Relaxed structures: P63mc AlN(10-10) on P-421m BaS3(001)

6 cells of AlN(10-10) on 2 of BaS3(001), with [0001] along [110]; the film is strained by +4.4% and −2.3% in the plane and −0.7% along its normal. The learned potential PET-MAD placed the film on the substrate, for up to three pairs of terminations. DFT then relaxed up to 6 Å on each side of the interface, with the rest of the substrate held and the rest of the film rigid, and the same atoms of each slab alone.

The interface (84 Al, 20 Ba, 84 N and 60 S atoms), relaxed in r2SCAN+rVV10:
248
Lattice="6.8689 6.8689 0 -6.8689 6.8689 0 0 0 53.76" pbc="T T F"
S -1.218 2.229 7.287
S 1.2 4.654 7.3
S -1.218 9.098 7.287
S 1.2 11.523 7.3
S -0.012 3.437 8.464
S -0.012 10.306 8.464
Ba -0.005 0.014 9.154
Ba -3.438 3.442 9.152
Ba 3.431 3.442 9.152
Ba -0.005 6.883 9.154
S -3.431 6.87 10.023
S 3.437 6.87 10.023
S -2.194 5.627 11.122
S 4.675 5.627 11.122
S -4.672 8.108 11.126
S 2.197 8.108 11.126
S -1.246 2.189 11.388
S 1.236 4.675 11.384
S -1.246 9.058 11.388
S 1.236 11.544 11.384
S -0.002 3.432 12.503
S -0.002 10.301 12.503
Ba 0 0 13.363
Ba -3.434 3.434 13.363
Ba 3.434 3.434 13.363
Ba 0 6.869 13.363
S -3.434 6.869 14.227
S 3.434 6.869 14.227
S -2.204 5.638 15.35
S 4.665 5.638 15.35
S -4.665 8.1 15.35
S 2.204 8.1 15.35
S -1.231 2.204 15.54
S 1.231 4.665 15.54
S -1.231 9.072 15.54
S 1.231 11.534 15.54
S 0 3.434 16.663
S 0 10.303 16.663
Ba 0 0 17.527
Ba -3.434 3.434 17.527
Ba 3.434 3.434 17.527
Ba 0 6.869 17.527
S -3.434 6.869 18.391
S 3.434 6.869 18.391
S -2.204 5.638 19.514
S 4.665 5.638 19.514
S -4.665 8.1 19.514
S 2.204 8.1 19.514
S -1.231 2.204 19.704
S 1.231 4.665 19.704
S -1.231 9.072 19.704
S 1.231 11.534 19.704
S 0 3.434 20.827
S 0 10.303 20.827
Ba 0 0 21.691
Ba -3.434 3.434 21.691
Ba 3.434 3.434 21.691
Ba 0 6.869 21.691
S 3.433 6.825 22.445
S -3.388 6.766 22.543
S 2.138 8.088 23.484
S -2.079 5.535 23.583
S 4.675 5.618 23.601
S -4.523 8.023 23.758
S -1.03 1.904 23.943
S 1.188 4.618 23.887
S 1.251 11.542 23.937
S -1.319 9.167 24.314
S 0.054 3.319 25.01
S 0.077 10.41 25.216
Ba 3.546 10.015 25.494
Ba 3.312 3.885 26.027
Ba -6.573 6.78 26.092
S 2.945 6.933 26.228
S -3.179 6.382 26.356
Ba -0.047 7.474 26.759
S -1.794 5.14 27.378
S 4.447 6.355 27.545
S -3.917 7.927 27.53
S 2.667 9.665 28.274
N 2.291 4.677 29.62
N -5.71 5.859 29.647
N 0.112 7.105 29.55
N -1.004 1.369 29.71
N -3.462 3.529 29.73
Al -2.133 4.889 29.661
Al 3.596 5.965 29.658
Al -4.416 7.134 29.687
N -2.171 9.359 29.665
Al 1.423 8.359 29.786
Al 0.235 2.627 29.893
Al -0.941 10.613 29.917
Al 3.135 3.213 30.407
N -0.567 4.22 30.431
Al 0.823 5.542 30.367
N -2.812 6.439 30.428
Al 6.545 6.662 30.426
Al -1.441 7.802 30.386
N 1.816 1.856 30.472
N 5.189 5.333 30.485
N 2.95 7.535 30.508
Al 4.308 8.836 30.479
Al 1.877 11.274 30.511
N 0.628 9.891 30.557
N 0.047 0.133 32.301
Al 1.39 1.456 32.297
N -2.243 2.439 32.296
N 3.481 3.574 32.287
Al -0.921 3.787 32.291
N -4.519 4.732 32.31
Al 4.8 4.92 32.307
N 1.171 5.854 32.265
Al -3.186 6.07 32.281
Al 2.524 7.167 32.304
N -1.109 8.126 32.278
Al 0.221 9.458 32.34
N 0.61 2.998 33.107
Al 1.955 4.338 33.121
N -1.677 5.293 33.13
N 4.054 6.439 33.146
Al -0.332 6.622 33.134
N -3.956 7.579 33.13
Al 5.4 7.776 33.142
N 1.768 8.712 33.134
Al -2.622 8.921 33.129
Al 3.101 10.061 33.142
N -0.532 11.011 33.134
Al 0.81 12.355 33.146
Al 0.235 2.617 34.941
Al -2.055 4.907 34.941
Al 3.669 6.052 34.941
Al -4.344 7.197 34.941
Al 1.38 8.341 34.941
Al -0.91 10.631 34.941
N -1.103 1.278 34.955
N -3.392 3.567 34.955
N 2.332 4.712 34.955
N -5.682 5.857 34.955
N 0.042 7.002 34.955
N -2.248 9.291 34.955
N 1.758 1.851 35.797
Al 3.097 3.189 35.811
N -0.531 4.14 35.797
N 5.193 5.285 35.797
Al 0.807 5.479 35.811
N -2.821 6.43 35.797
Al 6.531 6.623 35.811
N 2.903 7.575 35.797
Al -1.482 7.768 35.811
Al 4.242 8.913 35.811
N 0.613 9.865 35.797
Al 1.952 11.203 35.811
N 0.042 0.133 37.621
Al 1.38 1.473 37.607
N -2.248 2.423 37.621
N 3.476 3.567 37.621
Al -0.91 3.762 37.607
N -4.537 4.712 37.621
Al 4.814 4.907 37.607
N 1.187 5.857 37.621
Al -3.2 6.052 37.607
Al 2.524 7.197 37.607
N -1.103 8.147 37.621
Al 0.235 9.486 37.607
N 0.613 2.996 38.463
Al 1.952 4.334 38.477
N -1.676 5.285 38.463
N 4.048 6.43 38.463
Al -0.337 6.623 38.477
N -3.966 7.575 38.463
Al 5.387 7.768 38.477
N 1.758 8.72 38.463
Al -2.627 8.913 38.477
Al 3.097 10.058 38.477
N -0.531 11.009 38.463
Al 0.807 12.347 38.477
N -1.103 1.278 40.287
Al 0.235 2.617 40.273
N -3.392 3.567 40.287
N 2.332 4.712 40.287
Al -2.055 4.907 40.273
N -5.682 5.857 40.287
Al 3.669 6.052 40.273
N 0.042 7.002 40.287
Al -4.344 7.197 40.273
Al 1.38 8.341 40.273
N -2.248 9.291 40.287
Al -0.91 10.631 40.273
N 1.758 1.851 41.129
Al 3.097 3.189 41.143
N -0.531 4.14 41.129
N 5.193 5.285 41.129
Al 0.807 5.479 41.143
N -2.821 6.43 41.129
Al 6.531 6.623 41.143
N 2.903 7.575 41.129
Al -1.482 7.768 41.143
Al 4.242 8.913 41.143
N 0.613 9.865 41.129
Al 1.952 11.203 41.143
Al 1.392 1.481 42.947
Al -0.898 3.771 42.947
Al 4.826 4.916 42.947
Al -3.188 6.061 42.947
Al 2.536 7.205 42.947
Al 0.247 9.495 42.947
N 0.048 0.138 42.957
N -2.241 2.428 42.957
N 3.483 3.573 42.957
N -4.531 4.717 42.957
N 1.193 5.862 42.957
N -1.097 8.152 42.957
N 0.617 2.995 43.786
Al 1.947 4.328 43.765
N -1.673 5.285 43.786
N 4.051 6.43 43.786
Al -0.342 6.618 43.765
N -3.963 7.574 43.786
Al 5.382 7.763 43.765
N 1.761 8.719 43.786
Al -2.632 8.907 43.765
Al 3.092 10.052 43.765
N -0.528 11.009 43.786
Al 0.803 12.342 43.765
N -1.081 1.296 45.624
N -3.37 3.585 45.624
N 2.354 4.73 45.624
N -5.66 5.875 45.624
N 0.064 7.02 45.624
N -2.225 9.309 45.624
Al 0.258 2.637 45.672
Al -2.032 4.927 45.672
Al 3.692 6.071 45.672
Al -4.321 7.216 45.672
Al 1.403 8.361 45.672
Al -0.887 10.651 45.672
Al 3.025 3.113 46.217
Al 0.736 5.402 46.217
Al 6.46 6.547 46.217
Al -1.554 7.692 46.217
Al 4.17 8.837 46.217
Al 1.88 11.126 46.217
N 1.778 1.867 46.394
N -0.512 4.157 46.394
N 5.212 5.301 46.394
N -2.802 6.446 46.394
N 2.922 7.591 46.394
N 0.633 9.881 46.394

The strained slab of P63mc AlN(10-10) alone (84 Al and 84 N atoms), relaxed in r2SCAN+rVV10:
168
Lattice="6.8689 6.8689 0 -6.8689 6.8689 0 0 0 30.24" pbc="T T F"
N -1.088 1.175 6.771
N -3.378 3.464 6.771
N 2.346 4.609 6.771
N -5.667 5.754 6.771
N 0.057 6.899 6.771
N -2.233 9.188 6.771
Al 0.158 2.421 6.944
Al -2.132 4.71 6.944
Al 3.592 5.855 6.944
Al -4.421 7 6.944
Al 1.303 8.145 6.944
Al -0.987 10.434 6.944
N -0.513 4.04 7.544
Al 0.827 5.379 7.488
N -2.802 6.329 7.544
N 2.922 7.474 7.544
Al -1.463 7.669 7.488
N -5.092 8.619 7.544
Al 4.261 8.813 7.488
N 0.632 9.764 7.544
Al -3.753 9.958 7.488
Al 1.971 11.103 7.488
N -1.658 12.053 7.544
Al -0.318 13.393 7.488
N -2.249 2.304 9.378
Al -0.919 3.635 9.392
N -4.538 4.593 9.378
N 1.186 5.739 9.378
Al -3.208 5.924 9.392
N -6.828 6.883 9.378
Al 2.516 7.069 9.392
N -1.104 8.028 9.378
Al -5.498 8.214 9.392
Al 0.226 9.358 9.392
N -3.394 10.318 9.378
Al -2.063 11.648 9.392
N 0.615 2.879 10.204
Al 1.958 4.222 10.21
N -1.674 5.169 10.204
N 4.05 6.314 10.204
Al -0.331 6.511 10.21
N -3.964 7.458 10.204
Al 5.393 7.656 10.21
N 1.76 8.603 10.204
Al -2.621 8.801 10.21
Al 3.103 9.946 10.21
N -0.529 10.893 10.204
Al 0.814 12.236 10.21
N -1.105 1.158 12.033
Al 0.232 2.497 12.018
N -3.395 3.447 12.033
N 2.329 4.592 12.033
Al -2.057 4.787 12.018
N -5.685 5.737 12.033
Al 3.667 5.932 12.018
N 0.039 6.882 12.033
Al -4.347 7.077 12.018
Al 1.377 8.221 12.018
N -2.25 9.171 12.033
Al -0.913 10.511 12.018
N -0.534 4.02 12.874
Al 0.805 5.359 12.889
N -2.824 6.31 12.874
N 2.9 7.455 12.874
Al -1.485 7.648 12.889
N -5.113 8.6 12.874
Al 4.239 8.793 12.889
N 0.611 9.744 12.874
Al -3.775 9.938 12.889
Al 1.949 11.083 12.889
N -1.679 12.034 12.874
Al -0.34 13.372 12.889
N -2.25 2.303 14.699
Al -0.913 3.642 14.684
N -4.54 4.592 14.699
N 1.184 5.737 14.699
Al -3.202 5.932 14.684
N -6.83 6.882 14.699
Al 2.522 7.077 14.684
N -1.105 8.027 14.699
Al -5.492 8.221 14.684
Al 0.232 9.366 14.684
N -3.395 10.316 14.699
Al -2.057 11.656 14.684
N 0.611 2.876 15.54
N -1.679 5.165 15.54
N 4.045 6.31 15.54
N -3.969 7.455 15.54
N 1.756 8.6 15.54
N -0.534 10.889 15.54
Al 1.949 4.214 15.555
Al -0.34 6.503 15.555
Al 5.384 7.648 15.555
Al -2.63 8.793 15.555
Al 3.094 9.938 15.555
Al 0.805 12.227 15.555
N -1.105 1.158 17.365
Al 0.232 2.497 17.35
N -3.395 3.447 17.365
N 2.329 4.592 17.365
Al -2.057 4.787 17.35
N -5.685 5.737 17.365
Al 3.667 5.932 17.35
N 0.039 6.882 17.365
Al -4.347 7.077 17.35
Al 1.377 8.221 17.35
N -2.25 9.171 17.365
Al -0.913 10.511 17.35
N -0.534 4.02 18.206
Al 0.805 5.359 18.221
N -2.824 6.31 18.206
N 2.9 7.455 18.206
Al -1.485 7.648 18.221
N -5.113 8.6 18.206
Al 4.239 8.793 18.221
N 0.611 9.744 18.206
Al -3.775 9.938 18.221
Al 1.949 11.083 18.221
N -1.679 12.034 18.206
Al -0.34 13.372 18.221
N -2.244 2.308 20.035
Al -0.901 3.651 20.024
N -4.534 4.597 20.035
N 1.19 5.742 20.035
Al -3.19 5.94 20.024
N -6.823 6.887 20.035
Al 2.534 7.085 20.024
N -1.099 8.032 20.035
Al -5.48 8.23 20.024
Al 0.244 9.375 20.024
N -3.389 10.321 20.035
Al -2.046 11.665 20.024
Al 1.945 4.208 20.843
Al -0.345 6.498 20.843
Al 5.379 7.643 20.843
Al -2.635 8.787 20.843
Al 3.089 9.932 20.843
Al 0.8 12.222 20.843
N 0.614 2.875 20.864
N -1.676 5.165 20.864
N 4.048 6.31 20.864
N -3.965 7.454 20.864
N 1.759 8.599 20.864
N -0.531 10.889 20.864
N -1.083 1.176 22.702
Al 0.255 2.517 22.749
N -3.373 3.465 22.702
N 2.351 4.61 22.702
Al -2.034 4.806 22.749
N -5.663 5.755 22.702
Al 3.69 5.951 22.749
N 0.061 6.9 22.702
Al -4.324 7.096 22.749
Al 1.4 8.241 22.749
N -2.228 9.189 22.702
Al -0.89 10.53 22.749
Al 0.733 5.282 23.294
Al -1.557 7.572 23.294
Al 4.167 8.716 23.294
Al -3.846 9.861 23.294
Al 1.878 11.006 23.294
Al -0.412 13.296 23.294
N -0.515 4.037 23.472
N -2.804 6.326 23.472
N 2.92 7.471 23.472
N -5.094 8.616 23.472
N 0.63 9.761 23.472
N -1.66 12.05 23.472
